Relaxed structures: Pm-3m RuAl(100) on P6/mmm HfB2(10-11)

8 cells of RuAl(100) on 5 of HfB2(10-11), with [01-2] along [1-10-1]; the film is strained by +0.8% and −3.4% in the plane and +1.6% along its normal. The learned potential PET-MAD placed the film on the substrate, for up to three pairs of terminations. DFT then relaxed up to 6 Å on each side of the interface, with the rest of the substrate held and the rest of the film rigid, and the same atoms of each slab alone.

The interface (32 Al, 60 B, 30 Hf and 32 Ru atoms), relaxed in r2SCAN+rVV10:
154
Lattice="-4.6992 -4.4089 0 6.2656 -8.8179 0 0 0 38.4" pbc="T T F"
B 1.568 -10.952 7.593
B -3.131 -6.543 7.593
B 0.002 -6.543 7.593
B 3.135 -6.543 7.593
B -1.565 -2.134 7.593
Hf -1.565 -8.393 7.85
Hf 1.567 -8.393 7.85
Hf 4.7 -8.393 7.85
Hf -3.132 -3.984 7.85
Hf 0.001 -3.984 7.85
B 0.002 -10.325 8.073
B 3.135 -10.325 8.073
B -1.565 -5.916 8.073
B 1.568 -5.916 8.073
B 0.002 -1.507 8.073
B 0 -9.182 9.603
B 3.133 -9.182 9.603
B -1.566 -4.773 9.603
B 1.566 -4.773 9.603
B 0 -0.364 9.603
Hf 1.566 -11.099 9.989
Hf 0 -6.69 9.989
Hf 3.132 -6.69 9.989
Hf -1.567 -2.281 9.989
Hf 1.566 -2.281 9.989
B -1.567 -8.605 10.289
B 1.566 -8.605 10.289
B 4.698 -8.605 10.289
B -3.134 -4.196 10.289
B -0.001 -4.196 10.289
B -1.566 -7.491 11.739
B 1.567 -7.491 11.739
B 4.7 -7.491 11.739
B -3.132 -3.082 11.739
B 0 -3.082 11.739
Hf 0 -9.411 12.09
Hf 3.133 -9.411 12.09
Hf -1.566 -5.002 12.09
Hf 1.566 -5.002 12.09
Hf 0 -0.593 12.09
B 1.566 -11.344 12.439
B 0 -6.935 12.439
B 3.133 -6.935 12.439
B -1.566 -2.526 12.439
B 1.566 -2.526 12.439
B 1.566 -10.231 13.865
B 4.699 -10.231 13.865
B -3.133 -5.822 13.865
B 0 -5.822 13.865
B 3.133 -5.822 13.865
Hf -1.57 -7.748 14.229
Hf 1.564 -7.747 14.224
Hf 4.698 -7.747 14.224
Hf -3.135 -3.339 14.225
Hf 0.001 -3.336 14.227
B 0 -9.665 14.571
B 3.13 -9.668 14.575
B -1.568 -5.256 14.575
B 1.568 -5.261 14.575
B 0.004 -0.852 14.574
B 1.562 -12.967 15.99
B -0.007 -8.558 16
B 3.129 -8.559 15.999
B -1.573 -4.152 16.005
B 1.566 -4.148 16.002
Hf 1.557 -10.481 16.369
Hf -3.124 -6.073 16.389
Hf -0.012 -6.068 16.369
Hf 3.133 -6.068 16.367
Hf -1.58 -1.659 16.357
B -1.576 -8.004 16.723
B 1.573 -8.008 16.712
B 4.686 -7.996 16.702
B -3.143 -3.596 16.718
B 0.002 -3.59 16.708
B 3.105 -11.246 18.125
B 1.577 -6.85 18.086
B 0.009 -2.443 18.107
B 4.691 -6.876 18.156
B -1.568 -6.874 18.274
Hf 0.023 -8.753 18.491
Hf 3.102 -8.788 18.544
Hf 6.25 -8.802 18.463
Hf 1.524 -4.405 18.503
Hf -1.577 -4.318 18.536
B -1.528 -1.891 18.722
B 0.072 -6.308 18.76
B 3.157 -6.288 18.825
B 1.549 -10.744 18.89
B -3.138 -6.275 18.961
Ru 0.142 -2.834 20.349
Ru 3.607 -10.886 20.407
Ru 4.805 -7.662 20.381
Ru 1.873 -6.842 20.356
Ru -1.651 -8.374 20.541
Ru 1.135 -9.565 20.648
Ru -0.802 -5.825 20.57
Ru -3.397 -4.715 20.638
Al 1.083 -4.841 21.93
Al -0.749 -0.981 21.949
Al 2.943 -8.697 21.988
Al 3.792 -5.941 22.008
Al 0.141 -7.657 22.143
Al -2.678 -6.589 22.124
Al -1.606 -3.78 22.068
Al 1.869 -11.545 22.153
Ru 3.738 -10.653 23.506
Ru 0.998 -9.569 23.548
Ru -1.77 -8.483 23.548
Ru 4.692 -7.898 23.522
Ru 1.979 -6.787 23.511
Ru -0.756 -5.696 23.527
Ru -3.531 -4.626 23.549
Ru 0.184 -2.946 23.532
Al 1.876 -11.496 25.046
Al 2.844 -8.733 25.044
Al 0.109 -7.632 25.039
Al -2.631 -6.534 25.045
Al -1.668 -3.776 25.043
Al 3.828 -5.983 25.054
Al 1.078 -4.878 25.055
Al -0.691 -1.015 25.051
Ru 3.726 -10.665 26.555
Ru 0.985 -9.563 26.555
Ru -1.756 -8.461 26.555
Ru 4.705 -7.91 26.555
Ru 1.964 -6.807 26.555
Ru -0.777 -5.705 26.555
Ru -3.518 -4.603 26.555
Ru 0.202 -2.95 26.555
Al 1.866 -11.492 28.028
Al 2.845 -8.736 28.028
Al 0.104 -7.634 28.028
Al -2.637 -6.532 28.028
Al 3.824 -5.981 28.028
Al 1.083 -4.879 28.028
Al -1.658 -3.777 28.028
Al -0.679 -1.021 28.028
Ru 3.727 -10.666 29.583
Ru 0.986 -9.563 29.583
Ru -1.755 -8.461 29.583
Ru 4.706 -7.91 29.583
Ru 1.965 -6.808 29.583
Ru -0.776 -5.706 29.583
Ru -3.518 -4.603 29.583
Ru 0.203 -2.95 29.583
Al 1.868 -11.489 30.889
Al 2.847 -8.733 30.889
Al 0.105 -7.631 30.889
Al -2.636 -6.529 30.889
Al 3.826 -5.978 30.889
Al 1.085 -4.875 30.889
Al -1.657 -3.773 30.889
Al -0.678 -1.018 30.889

The strained slab of Pm-3m RuAl(100) alone (32 Al and 32 Ru atoms), relaxed in r2SCAN+rVV10:
64
Lattice="-4.6992 -4.4089 0 6.2656 -8.8179 0 0 0 24" pbc="T T F"
Ru 3.583 -10.424 6.855
Ru 1.146 -9.49 6.872
Ru -1.9 -8.22 6.855
Ru 4.468 -7.985 6.872
Ru 2.019 -7.049 6.854
Ru -1.014 -5.78 6.871
Ru -3.464 -4.845 6.854
Ru 0.362 -2.877 6.872
Al 1.812 -11.572 8.245
Al 3.795 -5.904 8.243
Al 1.029 -4.959 8.245
Al -1.687 -3.7 8.243
Al 0.062 -7.634 8.367
Al -0.721 -1.021 8.367
Al 2.805 -8.735 8.52
Al -2.677 -6.53 8.52
Ru 3.675 -10.688 9.807
Ru 0.924 -9.591 9.812
Ru 4.684 -7.883 9.814
Ru 1.933 -6.786 9.809
Ru -0.798 -5.678 9.814
Ru -3.55 -4.582 9.809
Ru 2.892 -4.074 9.807
Ru 0.141 -2.978 9.812
Al 1.828 -11.492 11.342
Al 2.804 -8.737 11.326
Al 0.063 -7.635 11.314
Al -2.679 -6.533 11.326
Al 3.78 -5.981 11.341
Al 1.045 -4.879 11.342
Al -1.703 -3.777 11.341
Al -0.721 -1.022 11.314
Ru 3.685 -10.666 12.816
Ru 0.944 -9.564 12.816
Ru -1.798 -8.461 12.816
Ru 4.664 -7.91 12.816
Ru 1.923 -6.808 12.816
Ru -0.818 -5.706 12.816
Ru -3.56 -4.604 12.816
Ru 0.16 -2.95 12.816
Al 1.825 -11.493 14.29
Al 2.804 -8.737 14.29
Al 0.063 -7.635 14.29
Al -2.678 -6.533 14.29
Al 3.783 -5.982 14.29
Al 1.042 -4.879 14.29
Al -1.699 -3.777 14.29
Al -0.72 -1.022 14.29
Ru 3.686 -10.666 15.845
Ru 0.944 -9.564 15.845
Ru -1.797 -8.462 15.845
Ru 4.664 -7.911 15.845
Ru 1.923 -6.809 15.845
Ru -0.818 -5.706 15.845
Ru -3.559 -4.604 15.845
Ru 0.161 -2.951 15.845
Al 1.826 -11.489 17.151
Al 2.805 -8.734 17.151
Al 0.064 -7.632 17.151
Al -2.677 -6.529 17.151
Al 3.784 -5.978 17.151
Al 1.043 -4.876 17.151
Al -1.698 -3.774 17.151
Al -0.719 -1.018 17.151
